Relaxed surfaces of Ca4AuSb2 (I-42d)

Miller indices refer to the conventional cell with roughly a = 9.3 Å, c = 9.3 Å. A slab's termination, or an adsorbate's site, needn't be the most stable one. Unless it was free, the lattice is the bulk crystal's, which may come from another functional.

A (100) slab (6 Au, 24 Ca and 12 Sb atoms), relaxed in r2SCAN with the first 14 atoms held:
42
Lattice="9.3088 0 0 0 9.5056 0 0 0 28.2944" pbc="T T F"
Ca 7.627 4.219 12.164
Ca 6.336 7.663 12.164
Sb 6.982 1.188 12.737
Ca 0.689 0.534 13.157
Ca 3.966 1.843 13.157
Sb 1.261 3.565 13.803
Sb 3.393 8.317 13.803
Ca 3.966 5.287 14.448
Ca 0.689 6.595 14.448
Sb 6.982 5.941 14.869
Ca 7.627 2.91 15.441
Ca 6.336 8.972 15.441
Au 0 0 16.13
Au 4.654 2.376 16.13
Ca 1.26 3.069 7.498
Ca 3.394 8.813 7.498
Sb 2.327 5.941 8.054
Sb 7.832 3.508 8.915
Ca 5.245 5.416 8.875
Ca 8.718 6.466 8.875
Sb 6.131 8.374 8.915
Sb 2.327 1.188 9.827
Ca 8.588 0.587 9.936
Ca 5.375 1.79 9.936
Ca 1.812 4.185 10.823
Ca 2.842 7.697 10.823
Au 4.673 4.628 11.607
Au 9.29 7.254 11.607
Ca 1.672 2.89 16.817
Ca 2.982 8.992 16.817
Sb 2.327 5.941 17.3
Ca 5.348 5.343 17.785
Ca 8.615 6.539 17.785
Sb 7.919 3.514 18.59
Sb 6.044 8.368 18.59
Ca 8.73 0.503 19.041
Ca 5.233 1.873 19.041
Sb 2.327 1.188 19.505
Ca 1.401 4.253 20.016
Ca 3.253 7.629 20.016
Au 4.256 4.778 20.51
Au 0.398 7.104 20.51

A (001) slab (6 Au, 24 Ca and 12 Sb atoms), relaxed in r2SCAN with the first 16 atoms held:
42
Lattice="9.3088 0 0 0 9.3088 0 0 0 29.2784" pbc="T T F"
Ca 7.627 0.689 12.263
Ca 1.682 8.62 12.263
Au 4.654 0 12.797
Ca 3.966 2.973 13.33
Ca 5.343 6.336 13.33
Sb 6.982 3.393 13.985
Sb 2.327 5.916 13.985
Ca 0.689 2.973 14.639
Ca 8.62 6.336 14.639
Au 0 0 15.173
Ca 6.336 0.689 15.707
Ca 2.973 8.62 15.707
Sb 3.393 2.327 16.361
Sb 5.916 6.982 16.361
Ca 6.336 3.966 17.016
Ca 2.973 5.343 17.016
Ca 6.067 3.858 7.931
Au 8.966 4.571 8.449
Ca 8.733 7.539 8.728
Ca 0.662 1.717 8.752
Sb 6.965 1 8.997
Sb 2.381 8.282 9.099
Ca 5.306 7.489 9.867
Ca 4.061 1.524 10.099
Au 4.812 4.517 10.641
Ca 1.962 5.326 10.657
Ca 7.718 4.024 11.033
Sb 1.258 2.359 11.679
Sb 8.085 7.026 11.682
Au -0.001 4.655 17.304
Ca 0.647 1.751 17.977
Ca 8.669 7.558 17.98
Sb 6.973 1.111 18.905
Sb 2.342 8.201 18.909
Ca 3.891 1.744 19.412
Ca 5.424 7.564 19.412
Au 4.649 4.657 19.526
Ca 7.757 3.661 20.537
Ca 1.561 5.648 20.534
Ca 0.004 0.002 21.025
Sb 1.386 2.693 20.983
Sb 7.932 6.618 20.981

A (112) slab (6 Au, 24 Ca and 12 Sb atoms), relaxed in r2SCAN with the first 18 atoms held:
42
Lattice="8.1188 0 0 0 13.1646 0 0 0 26.2846" pbc="T T F"
Ca 6.243 1.676 11.068
Ca 2.183 8.197 11.068
Ca 0.769 3.993 11.363
Ca 4.828 5.88 11.363
Ca 3.322 11.55 11.89
Ca 7.381 11.488 11.89
Sb 1.134 0.754 12.434
Sb 5.193 9.12 12.434
Ca 3.487 2.589 13.326
Sb 6.415 4.045 13.316
Sb 2.356 5.829 13.316
Ca 7.546 7.284 13.326
Au 5.108 0 13.838
Au 1.049 9.873 13.838
Ca 7.52 1.615 14.921
Ca 3.46 8.259 14.921
Ca 6.105 10.576 15.217
Ca 2.046 12.462 15.217
Ca 3.497 10.209 7.833
Ca 7.556 12.829 7.833
Sb 0.186 2.592 8.341
Sb 4.246 7.282 8.341
Ca 6.099 4.714 8.351
Ca 2.04 5.16 8.351
Sb 1.082 10.766 9.424
Sb 5.141 12.272 9.424
Ca 2.472 0.865 9.565
Ca 6.531 9.008 9.565
Au 3.788 3.419 10.242
Au 7.847 6.454 10.242
Ca 0.53 4.914 15.802
Ca 4.59 4.959 15.802
Sb 2.588 2.514 16.396
Sb 6.648 7.359 16.396
Ca 4.853 0.457 17.16
Ca 0.793 9.417 17.16
Sb 3.614 10.692 17.182
Sb 7.673 12.346 17.182
Au 6.485 3.087 17.301
Au 2.425 6.786 17.301
Ca 0.613 1.641 18.44
Ca 4.673 8.232 18.44

A (310) slab (8 Au, 32 Ca and 16 Sb atoms), relaxed in r2SCAN with the first 25 atoms held:
56
Lattice="9.5056 0 0 -4.7528 14.7184 0 0 0 26.4533" pbc="T T F"
Sb 8.317 1.135 11.465
Sb 1.188 4.876 11.589
Ca -2.91 10.209 11.639
Ca 5.287 0.341 11.804
Ca 2.91 7.646 11.831
Au -2.376 13.247 11.926
Ca 7.663 4.129 12.02
Ca 0.534 11.433 12.047
Ca 1.843 1.566 12.212
Sb 5.941 6.898 12.263
Sb 3.565 10.64 12.386
Ca -0.534 7.238 13.056
Au 4.753 2.944 13.397
Ca 4.219 13.368 13.739
Sb -1.188 9.966 14.408
Sb 1.188 13.707 14.532
Ca 1.843 4.321 14.583
Ca 5.287 9.173 14.748
Ca 7.663 1.758 14.775
Au 2.376 7.359 14.869
Ca 5.287 5.546 14.991
Ca -1.843 12.96 14.963
Sb 1.188 1.011 15.206
Ca 1.843 10.397 15.156
Sb -1.188 4.753 15.33
Au 9.439 0.17 7.815
Ca -0.639 10.253 8.053
Sb 3.355 7.051 8.553
Sb -3.5 10.98 8.621
Ca 6.66 1.19 8.66
Ca 0.44 6.397 8.927
Ca -1.854 13.643 8.946
Au 7.508 4.376 9.009
Ca 6.306 7.582 9.094
Ca 3.041 10.007 9.145
Sb 1.15 12.663 9.067
Ca 0.576 2.655 9.194
Sb 3.638 1.796 9.533
Ca 4.145 13.111 10.13
Ca 4.179 4.662 10.448
Au -0.083 8.826 10.506
Au 4.62 11.819 16.294
Ca 4.222 1.25 16.373
Ca -0.498 7.528 16.562
Sb 3.511 4.125 17.301
Ca 0.523 3.111 17.547
Ca 3.166 7.094 17.701
Ca -1.576 10.577 17.68
Ca 1.6 13.084 17.679
Au 7.448 1.522 17.788
Sb 6.109 7.92 17.789
Ca -4.291 14.231 17.918
Ca 6.504 4.491 18.07
Sb 1.368 9.587 18.179
Sb -1.376 13.532 18.237
Ca 4.235 10.389 18.748
